Relaxed crystal structures

CaCu4Zn2 (I4/mmm), relaxed in r2SCAN:
{"group": "I4/mmm", "cell": {"a": 6.417, "c": 4.965}, "sites": [["Ca", "2a", 0, 0, 0], ["Cu", "8h", 0.3096, 0.3096, 0], ["Zn", "4d", 0, 0.5, 0.25]]}

PdCu4Zn2 (I4/mmm), relaxed in r2SCAN:
{"group": "I4/mmm", "cell": {"a": 2.989, "c": 19.529}, "sites": [["Pd", "2a", 0, 0, 0], ["Zn", "4e", 0, 0, 0.4203], ["Cu", "4e", 0, 0, 0.1492], ["Cu", "4e", 0, 0, 0.283]]}

PtCu4Zn2 (Immm), relaxed in r2SCAN:
{"group": "Immm", "cell": {"a": 2.702, "b": 3.494, "c": 18.675}, "sites": [["Pt", "2a", 0, 0, 0], ["Zn", "4i", 0, 0, 0.4215], ["Cu", "4i", 0, 0, 0.1484], ["Cu", "4i", 0, 0, 0.283]]}

PtCu4Zn2 (Immm), relaxed in PBEsol:
{"group": "Immm", "cell": {"a": 2.689, "b": 3.483, "c": 18.59}, "sites": [["Pt", "2a", 0, 0, 0], ["Zn", "4i", 0, 0, 0.4214], ["Cu", "4i", 0, 0, 0.1482], ["Cu", "4i", 0, 0, 0.2829]]}

PdCu4Zn2 (C2/m), relaxed in r2SCAN:
{"group": "C2/m", "cell": {"a": 7.982, "b": 3.721, "c": 5.997, "beta": 100.22}, "sites": [["Pd", "2a", 0, 0, 0], ["Zn", "4i", 0.7129, 0, 0.1588], ["Cu", "4i", 0.4256, 0, 0.2936], ["Cu", "4i", 0.1405, 0, 0.4371]]}

PdCu4Al2 (R-3m), relaxed in PBEsol:
{"group": "R-3m", "cell": {"a": 4.116, "c": 18.003}, "sites": [["Pd", "3a", 0, 0, 0], ["Cu", "6c", 0, 0, 0.1442], ["Al", "6c", 0, 0, 0.2809], ["Cu", "6c", 0, 0, 0.4304]]}

PdCu4Al2 (R-3m), relaxed in r2SCAN:
{"group": "R-3m", "cell": {"a": 4.132, "c": 18.024}, "sites": [["Pd", "3a", 0, 0, 0], ["Cu", "6c", 0, 0, 0.1445], ["Al", "6c", 0, 0, 0.2815], ["Cu", "6c", 0, 0, 0.4304]]}

PdCu4Ga2 (R-3m), relaxed in PBEsol:
{"group": "R-3m", "cell": {"a": 4.103, "c": 18.286}, "sites": [["Pd", "3a", 0, 0, 0], ["Cu", "6c", 0, 0, 0.1438], ["Ga", "6c", 0, 0, 0.2775], ["Cu", "6c", 0, 0, 0.4311]]}

PtCu4Al2 (R-3m), relaxed in r2SCAN:
{"group": "R-3m", "cell": {"a": 4.131, "c": 18.143}, "sites": [["Pt", "3a", 0, 0, 0], ["Cu", "6c", 0, 0, 0.1448], ["Al", "6c", 0, 0, 0.2815], ["Cu", "6c", 0, 0, 0.4314]]}

NiCu4Al2 (R-3m), relaxed in PBEsol:
{"group": "R-3m", "cell": {"a": 4.044, "c": 17.568}, "sites": [["Ni", "3a", 0, 0, 0], ["Cu", "6c", 0, 0, 0.1415], ["Al", "6c", 0, 0, 0.2842], ["Cu", "6c", 0, 0, 0.4286]]}

PdCu4Al2 (I4/mmm), relaxed in PBEsol:
{"group": "I4/mmm", "cell": {"a": 3.012, "c": 19.345}, "sites": [["Pd", "2a", 0, 0, 0], ["Al", "4e", 0, 0, 0.4206], ["Cu", "4e", 0, 0, 0.1497], ["Cu", "4e", 0, 0, 0.2836]]}

PdCu4Al2 (C2/m), relaxed in r2SCAN:
{"group": "C2/m", "cell": {"a": 8.042, "b": 3.726, "c": 6.003, "beta": 99.76}, "sites": [["Pd", "2a", 0, 0, 0], ["Cu", "4i", 0.1409, 0, 0.4362], ["Cu", "4i", 0.4237, 0, 0.2924], ["Al", "4i", 0.2892, 0, 0.8369]]}

PtCu4Al2 (C2/m), relaxed in r2SCAN:
{"group": "C2/m", "cell": {"a": 7.976, "b": 3.736, "c": 6.056, "beta": 99.73}, "sites": [["Pt", "2a", 0, 0, 0], ["Cu", "4i", 0.1432, 0, 0.4358], ["Cu", "4i", 0.4277, 0, 0.2957], ["Al", "4i", 0.2875, 0, 0.8376]]}

PtCu4Al2 (I4/mmm), relaxed in r2SCAN:
{"group": "I4/mmm", "cell": {"a": 3.049, "c": 19.14}, "sites": [["Pt", "2a", 0, 0, 0], ["Al", "4e", 0, 0, 0.4207], ["Cu", "4e", 0, 0, 0.1495], ["Cu", "4e", 0, 0, 0.284]]}

PtCu4Al2 (C2/m), relaxed in r2SCAN:
{"group": "C2/m", "cell": {"a": 8.554, "b": 3.642, "c": 5.767, "beta": 95.27}, "sites": [["Pt", "2a", 0, 0, 0], ["Cu", "4i", 0.1423, 0, 0.4317], ["Al", "4i", 0.4215, 0, 0.2764], ["Cu", "4i", 0.2838, 0, 0.847]]}
